Relaxed structures from a DFT study of the reaction Cl* + H* → HCl(g) (recombinative desorption) at neighbouring atoms of two dimers in one row (Si-Cl and Si-H) on otherwise clean Si(001)-2×1, with one Sn atom as the first atom's partner in its dimer

They can include metastable forms and reference structures, such as a clean host or a free molecule. Learned potentials proposed many of the starting structures, and made any amorphous part.

A slab (H32Si111Sn), relaxed in r2SCAN+rVV10 with the first 64 atoms held:
144
Lattice="15.3748 0 0 0 15.3748 0 0 0 22.5" pbc="T T F"
H 1.922 0.789 6
H 5.766 0.789 6
H 9.609 0.789 6
H 13.453 0.789 6
H 1.922 3.055 6
H 5.766 3.055 6
H 9.609 3.055 6
H 13.453 3.055 6
H 1.922 4.633 6
H 5.766 4.633 6
H 9.609 4.633 6
H 13.453 4.633 6
H 1.922 6.899 6
H 5.766 6.899 6
H 9.609 6.899 6
H 13.453 6.899 6
H 1.922 8.476 6
H 5.766 8.476 6
H 9.609 8.476 6
H 13.453 8.476 6
H 1.922 10.742 6
H 5.766 10.742 6
H 9.609 10.742 6
H 13.453 10.742 6
H 1.922 12.32 6
H 5.766 12.32 6
H 9.609 12.32 6
H 13.453 12.32 6
H 1.922 14.586 6
H 5.766 14.586 6
H 9.609 14.586 6
H 13.453 14.586 6
Si 1.922 1.922 6.968
Si 5.766 1.922 6.968
Si 9.609 1.922 6.968
Si 13.453 1.922 6.968
Si 1.922 5.766 6.968
Si 5.766 5.766 6.968
Si 9.609 5.766 6.968
Si 13.453 5.766 6.968
Si 1.922 9.609 6.968
Si 5.766 9.609 6.968
Si 9.609 9.609 6.968
Si 13.453 9.609 6.968
Si 1.922 13.453 6.968
Si 5.766 13.453 6.968
Si 9.609 13.453 6.968
Si 13.453 13.453 6.968
Si 0 1.922 8.327
Si 3.844 1.922 8.327
Si 7.687 1.922 8.327
Si 11.531 1.922 8.327
Si 0 5.766 8.327
Si 3.844 5.766 8.327
Si 7.687 5.766 8.327
Si 11.531 5.766 8.327
Si 0 9.609 8.327
Si 3.844 9.609 8.327
Si 7.687 9.609 8.327
Si 11.531 9.609 8.327
Si 0 13.453 8.327
Si 3.844 13.453 8.327
Si 7.687 13.453 8.327
Si 11.531 13.453 8.327
Si 3.912 0 9.681
Si 7.673 0 9.685
Si 11.6 0 9.68
Si 15.363 0 9.683
Si 3.858 3.842 9.682
Si 7.629 3.846 9.688
Si 11.54 3.847 9.692
Si 15.314 3.84 9.676
Si 3.904 7.687 9.678
Si 7.668 7.687 9.684
Si 11.591 7.687 9.684
Si 15.354 7.687 9.685
Si 3.858 11.533 9.682
Si 7.629 11.529 9.688
Si 11.54 11.528 9.692
Si 15.314 11.535 9.676
Si 1.958 0 10.939
Si 9.646 0 10.936
Si 1.89 3.842 10.938
Si 1.951 7.688 10.936
Si 9.634 7.687 10.942
Si 1.89 11.533 10.938
Si 9.575 3.865 10.971
Si 9.575 11.509 10.971
Si 5.796 0 11.141
Si 13.487 0 11.138
Si 5.733 3.837 11.134
Si 13.431 3.836 11.13
Si 5.787 7.687 11.133
Si 13.478 7.687 11.144
Si 5.733 11.537 11.134
Si 13.431 11.539 11.13
Si 1.922 1.921 12.267
Si 9.617 1.92 12.273
Si 1.918 5.766 12.262
Si 9.618 5.799 12.306
Si 1.918 9.609 12.262
Si 9.618 9.576 12.306
Si 1.922 13.454 12.266
Si 9.617 13.454 12.272
Si 5.765 1.92 12.549
Si 13.456 1.919 12.547
Si 13.461 5.749 12.534
Si 5.749 5.76 12.531
Si 5.75 9.615 12.53
Si 13.461 9.626 12.534
Si 5.765 13.455 12.549
Si 13.456 13.456 12.548
Si 3.739 1.814 13.802
Si 11.435 1.791 13.812
Si 0.108 2.026 13.803
Si 7.793 2.022 13.802
Si 0.106 5.655 13.798
Si 7.757 5.671 13.798
Si 11.46 5.823 13.811
Si 3.732 5.873 13.794
Si 3.733 9.504 13.795
Si 11.46 9.554 13.81
Si 0.106 9.719 13.798
Si 7.757 9.702 13.798
Si 0.108 13.348 13.803
Si 7.793 13.351 13.802
Si 3.738 13.563 13.802
Si 11.435 13.586 13.812
Si 0.994 -0.001 14.541
Si 8.685 -0.001 14.545
Si 2.849 3.843 14.529
Si 10.546 3.814 14.497
Si 0.985 7.687 14.531
Si 2.849 11.533 14.53
Si 10.546 11.563 14.497
Si 8.546 7.686 14.627
Si 8.326 3.848 15.238
Si 8.326 11.525 15.238
Si 3.22 0.001 15.264
Si 10.91 0.001 15.285
Si 0.629 3.843 15.259
Si 3.212 7.688 15.253
Si 0.629 11.531 15.259
Sn 11.01 7.689 15.686

A slab (H32Si111Sn), relaxed in r2SCAN+rVV10 with the first 64 atoms held:
144
Lattice="15.3748 0 0 0 15.3748 0 0 0 22.5" pbc="T T F"
H 1.922 0.789 6
H 5.766 0.789 6
H 9.609 0.789 6
H 13.453 0.789 6
H 1.922 3.055 6
H 5.766 3.055 6
H 9.609 3.055 6
H 13.453 3.055 6
H 1.922 4.633 6
H 5.766 4.633 6
H 9.609 4.633 6
H 13.453 4.633 6
H 1.922 6.899 6
H 5.766 6.899 6
H 9.609 6.899 6
H 13.453 6.899 6
H 1.922 8.476 6
H 5.766 8.476 6
H 9.609 8.476 6
H 13.453 8.476 6
H 1.922 10.742 6
H 5.766 10.742 6
H 9.609 10.742 6
H 13.453 10.742 6
H 1.922 12.32 6
H 5.766 12.32 6
H 9.609 12.32 6
H 13.453 12.32 6
H 1.922 14.586 6
H 5.766 14.586 6
H 9.609 14.586 6
H 13.453 14.586 6
Si 1.922 1.922 6.968
Si 5.766 1.922 6.968
Si 9.609 1.922 6.968
Si 13.453 1.922 6.968
Si 1.922 5.766 6.968
Si 5.766 5.766 6.968
Si 9.609 5.766 6.968
Si 13.453 5.766 6.968
Si 1.922 9.609 6.968
Si 5.766 9.609 6.968
Si 9.609 9.609 6.968
Si 13.453 9.609 6.968
Si 1.922 13.453 6.968
Si 5.766 13.453 6.968
Si 9.609 13.453 6.968
Si 13.453 13.453 6.968
Si 0 1.922 8.327
Si 3.844 1.922 8.327
Si 7.687 1.922 8.327
Si 11.531 1.922 8.327
Si 0 5.766 8.327
Si 3.844 5.766 8.327
Si 7.687 5.766 8.327
Si 11.531 5.766 8.327
Si 0 9.609 8.327
Si 3.844 9.609 8.327
Si 7.687 9.609 8.327
Si 11.531 9.609 8.327
Si 0 13.453 8.327
Si 3.844 13.453 8.327
Si 7.687 13.453 8.327
Si 11.531 13.453 8.327
Si 3.86 0 9.684
Si 7.618 0 9.677
Si 11.547 0 9.683
Si 15.314 0 9.678
Si 3.907 3.842 9.679
Si 7.67 3.844 9.686
Si 11.589 3.846 9.687
Si 15.363 3.842 9.68
Si 3.863 7.687 9.685
Si 7.631 7.687 9.691
Si 11.545 7.687 9.689
Si 15.308 7.687 9.686
Si 3.906 11.532 9.679
Si 7.67 11.531 9.686
Si 11.589 11.529 9.687
Si 15.363 11.533 9.68
Si 1.891 0 10.94
Si 9.573 0 10.929
Si 1.955 3.843 10.94
Si 1.892 7.687 10.939
Si 1.955 11.532 10.939
Si 9.634 3.852 10.953
Si 9.586 7.687 10.962
Si 9.633 11.524 10.953
Si 5.735 0 11.141
Si 13.429 0 11.133
Si 5.789 3.841 11.136
Si 13.488 3.837 11.131
Si 5.739 7.687 11.145
Si 13.419 7.687 11.149
Si 5.789 11.534 11.136
Si 13.488 11.538 11.132
Si 1.923 1.921 12.266
Si 9.602 1.916 12.26
Si 1.924 5.765 12.266
Si 9.613 5.766 12.301
Si 1.924 9.609 12.265
Si 9.613 9.609 12.3
Si 1.923 13.453 12.267
Si 9.602 13.459 12.261
Si 5.764 1.922 12.548
Si 13.459 1.916 12.542
Si 5.766 5.756 12.545
Si 13.466 5.75 12.542
Si 5.766 9.618 12.545
Si 13.466 9.624 12.543
Si 5.764 13.453 12.547
Si 13.459 13.458 12.542
Si 0.108 1.811 13.803
Si 7.791 1.817 13.798
Si 3.737 2.03 13.802
Si 11.425 1.996 13.782
Si 11.454 5.542 13.789
Si 3.74 5.658 13.801
Si 0.111 5.868 13.801
Si 7.772 5.886 13.831
Si 0.112 9.504 13.8
Si 7.772 9.488 13.83
Si 3.739 9.718 13.801
Si 11.453 9.834 13.787
Si 3.738 13.346 13.802
Si 11.426 13.38 13.783
Si 0.108 13.562 13.803
Si 7.79 13.557 13.799
Si 2.857 0 14.539
Si 10.522 0.001 14.515
Si 0.99 3.839 14.539
Si 8.685 3.848 14.522
Si 2.852 7.688 14.534
Si 0.99 11.533 14.539
Si 8.686 11.526 14.522
Sn 10.536 7.688 14.842
Si 0.632 -0.001 15.263
Si 8.302 0 15.265
Si 3.214 3.844 15.26
Si 10.909 3.774 15.253
Si 0.625 7.687 15.259
Si 3.214 11.531 15.26
Si 10.909 11.601 15.254
Si 7.971 7.687 15.401

A slab (ClH35Si111Sn), relaxed in r2SCAN+rVV10 with the first 64 atoms held:
148
Lattice="15.3748 0 0 0 15.3748 0 0 0 22.5" pbc="T T F"
H 1.922 0.789 6
H 5.766 0.789 6
H 9.609 0.789 6
H 13.453 0.789 6
H 1.922 3.055 6
H 5.766 3.055 6
H 9.609 3.055 6
H 13.453 3.055 6
H 1.922 4.633 6
H 5.766 4.633 6
H 9.609 4.633 6
H 13.453 4.633 6
H 1.922 6.899 6
H 5.766 6.899 6
H 9.609 6.899 6
H 13.453 6.899 6
H 1.922 8.476 6
H 5.766 8.476 6
H 9.609 8.476 6
H 13.453 8.476 6
H 1.922 10.742 6
H 5.766 10.742 6
H 9.609 10.742 6
H 13.453 10.742 6
H 1.922 12.32 6
H 5.766 12.32 6
H 9.609 12.32 6
H 13.453 12.32 6
H 1.922 14.586 6
H 5.766 14.586 6
H 9.609 14.586 6
H 13.453 14.586 6
Si 1.922 1.922 6.968
Si 5.766 1.922 6.968
Si 9.609 1.922 6.968
Si 13.453 1.922 6.968
Si 1.922 5.766 6.968
Si 5.766 5.766 6.968
Si 9.609 5.766 6.968
Si 13.453 5.766 6.968
Si 1.922 9.609 6.968
Si 5.766 9.609 6.968
Si 9.609 9.609 6.968
Si 13.453 9.609 6.968
Si 1.922 13.453 6.968
Si 5.766 13.453 6.968
Si 9.609 13.453 6.968
Si 13.453 13.453 6.968
Si 0 1.922 8.327
Si 3.844 1.922 8.327
Si 7.687 1.922 8.327
Si 11.531 1.922 8.327
Si 0 5.766 8.327
Si 3.844 5.766 8.327
Si 7.687 5.766 8.327
Si 11.531 5.766 8.327
Si 0 9.609 8.327
Si 3.844 9.609 8.327
Si 7.687 9.609 8.327
Si 11.531 9.609 8.327
Si 0 13.453 8.327
Si 3.844 13.453 8.327
Si 7.687 13.453 8.327
Si 11.531 13.453 8.327
Si 3.903 0.002 9.678
Si 7.672 0.003 9.685
Si 11.59 -0.001 9.686
Si 15.355 0 9.686
Si 3.862 3.841 9.683
Si 7.631 3.844 9.689
Si 11.539 3.843 9.691
Si 15.318 3.838 9.674
Si 3.903 7.686 9.678
Si 7.667 7.689 9.686
Si 11.582 7.689 9.687
Si 15.354 7.687 9.688
Si 3.86 11.533 9.681
Si 7.637 11.528 9.686
Si 11.552 11.529 9.684
Si 15.318 11.534 9.675
Si 1.951 0 10.939
Si 1.893 3.842 10.939
Si 1.951 7.686 10.94
Si 1.894 11.532 10.939
Si 9.635 0 10.952
Si 9.578 3.86 10.971
Si 9.628 7.701 10.954
Si 9.592 11.513 10.955
Si 5.789 0.01 11.132
Si 5.737 3.841 11.139
Si 13.434 3.824 11.122
Si 5.785 7.683 11.135
Si 13.471 7.688 11.143
Si 5.74 11.536 11.128
Si 13.438 11.542 11.128
Si 13.479 15.37 11.145
Si 1.922 1.921 12.266
Si 9.608 1.923 12.294
Si 1.926 5.763 12.266
Si 9.583 5.794 12.287
Si 1.926 9.609 12.265
Si 9.622 9.601 12.298
Si 9.641 13.444 12.256
Si 1.92 13.454 12.266
Si 13.483 5.738 12.517
Si 5.763 5.757 12.544
Si 5.752 9.616 12.527
Si 13.473 9.626 12.531
Si 5.751 13.463 12.528
Si 5.765 1.922 12.553
Si 13.454 1.916 12.553
Si 13.445 13.453 12.557
Si 11.456 5.698 13.739
Si 7.792 13.428 13.747
Si 3.735 1.816 13.803
Si 11.438 1.77 13.832
Si 0.109 2.025 13.804
Si 7.782 2.037 13.833
Si 0.113 5.647 13.8
Si 7.785 5.698 13.797
Si 3.74 5.871 13.802
Si 3.739 9.501 13.8
Si 7.779 9.627 13.765
Si 0.112 9.722 13.796
Si 11.455 9.684 13.772
Si 0.104 13.345 13.801
Si 11.405 13.525 13.796
Si 3.736 13.565 13.801
Si 8.725 0.036 14.549
Si 2.853 3.845 14.54
Si 10.487 3.75 14.526
Si 0.987 7.685 14.523
Si 2.857 11.532 14.532
Si 0.992 15.371 14.538
Si 8.189 7.675 15.006
Si 8.434 11.536 14.998
Si 10.84 11.588 14.986
Si 3.217 0.002 15.264
Si 0.628 3.838 15.266
Si 8.278 3.869 15.258
Si 3.208 7.686 15.255
Sn 10.806 7.678 15.251
Si 0.634 11.532 15.259
Si 10.94 15.335 15.263
H 7.876 11.563 16.38
H 11.358 11.564 16.385
H 11.448 7.632 16.839
Cl 7.185 7.714 16.827

A slab (ClH33Si111Sn), relaxed in r2SCAN+rVV10 with the first 64 atoms held:
146
Lattice="15.3748 0 0 0 15.3748 0 0 0 22.5" pbc="T T F"
H 1.922 0.789 6
H 5.766 0.789 6
H 9.609 0.789 6
H 13.453 0.789 6
H 1.922 3.055 6
H 5.766 3.055 6
H 9.609 3.055 6
H 13.453 3.055 6
H 1.922 4.633 6
H 5.766 4.633 6
H 9.609 4.633 6
H 13.453 4.633 6
H 1.922 6.899 6
H 5.766 6.899 6
H 9.609 6.899 6
H 13.453 6.899 6
H 1.922 8.476 6
H 5.766 8.476 6
H 9.609 8.476 6
H 13.453 8.476 6
H 1.922 10.742 6
H 5.766 10.742 6
H 9.609 10.742 6
H 13.453 10.742 6
H 1.922 12.32 6
H 5.766 12.32 6
H 9.609 12.32 6
H 13.453 12.32 6
H 1.922 14.586 6
H 5.766 14.586 6
H 9.609 14.586 6
H 13.453 14.586 6
Si 1.922 1.922 6.968
Si 5.766 1.922 6.968
Si 9.609 1.922 6.968
Si 13.453 1.922 6.968
Si 1.922 5.766 6.968
Si 5.766 5.766 6.968
Si 9.609 5.766 6.968
Si 13.453 5.766 6.968
Si 1.922 9.609 6.968
Si 5.766 9.609 6.968
Si 9.609 9.609 6.968
Si 13.453 9.609 6.968
Si 1.922 13.453 6.968
Si 5.766 13.453 6.968
Si 9.609 13.453 6.968
Si 13.453 13.453 6.968
Si 0 1.922 8.327
Si 3.844 1.922 8.327
Si 7.687 1.922 8.327
Si 11.531 1.922 8.327
Si 0 5.766 8.327
Si 3.844 5.766 8.327
Si 7.687 5.766 8.327
Si 11.531 5.766 8.327
Si 0 9.609 8.327
Si 3.844 9.609 8.327
Si 7.687 9.609 8.327
Si 11.531 9.609 8.327
Si 0 13.453 8.327
Si 3.844 13.453 8.327
Si 7.687 13.453 8.327
Si 11.531 13.453 8.327
Si 3.903 0.003 9.674
Si 15.362 0.002 9.679
Si 3.859 3.842 9.685
Si 7.63 3.845 9.692
Si 11.536 3.842 9.694
Si 15.311 3.842 9.678
Si 3.904 7.686 9.677
Si 7.671 7.69 9.693
Si 11.588 7.69 9.688
Si 15.359 7.685 9.685
Si 3.859 11.533 9.678
Si 7.633 11.529 9.685
Si 11.55 11.53 9.684
Si 15.318 11.534 9.674
Si 7.674 15.371 9.689
Si 11.594 15.372 9.684
Si 1.953 0.004 10.937
Si 1.888 3.846 10.939
Si 1.953 7.685 10.94
Si 1.894 11.53 10.937
Si 9.576 3.861 10.976
Si 9.638 7.681 10.962
Si 9.589 11.493 10.954
Si 9.643 15.365 10.956
Si 5.784 0.016 11.128
Si 13.489 0.012 11.131
Si 5.734 3.849 11.14
Si 13.426 3.841 11.132
Si 5.781 7.679 11.134
Si 13.482 7.678 11.137
Si 5.735 11.531 11.128
Si 13.436 11.539 11.124
Si 1.919 1.924 12.266
Si 9.607 1.913 12.289
Si 1.92 5.765 12.272
Si 9.594 5.784 12.315
Si 1.923 9.609 12.264
Si 9.602 9.593 12.311
Si 9.621 13.416 12.271
Si 1.923 13.454 12.257
Si 5.757 1.927 12.549
Si 13.454 1.925 12.549
Si 13.447 5.751 12.543
Si 5.739 9.609 12.526
Si 13.477 9.618 12.516
Si 5.729 13.467 12.515
Si 13.478 13.466 12.528
Si 5.767 5.763 12.554
Si 7.754 13.445 13.748
Si 3.731 1.821 13.802
Si 11.431 1.818 13.814
Si 0.105 2.033 13.805
Si 7.772 2.055 13.824
Si 0.097 5.654 13.797
Si 7.79 5.732 13.804
Si 11.438 5.838 13.813
Si 3.739 5.877 13.805
Si 3.732 9.498 13.804
Si 11.48 9.531 13.785
Si 7.754 9.576 13.767
Si 0.108 9.718 13.792
Si 0.116 13.35 13.797
Si 3.726 13.567 13.802
Si 11.471 13.621 13.798
Si 0.995 0.006 14.534
Si 8.693 0.052 14.544
Si 10.521 3.837 14.5
Si 2.849 3.852 14.538
Si 0.982 7.683 14.526
Si 2.851 11.53 14.53
Si 10.727 11.565 14.486
Si 8.388 11.522 14.941
Si 8.273 7.674 15.043
Si 8.309 3.885 15.228
Si 3.217 0.007 15.265
Si 10.916 0.019 15.276
Si 0.624 3.847 15.264
Si 3.201 7.687 15.262
Si 0.626 11.532 15.255
Sn 10.926 7.695 15.671
H 8.075 11.555 16.397
Cl 7.095 7.718 16.775
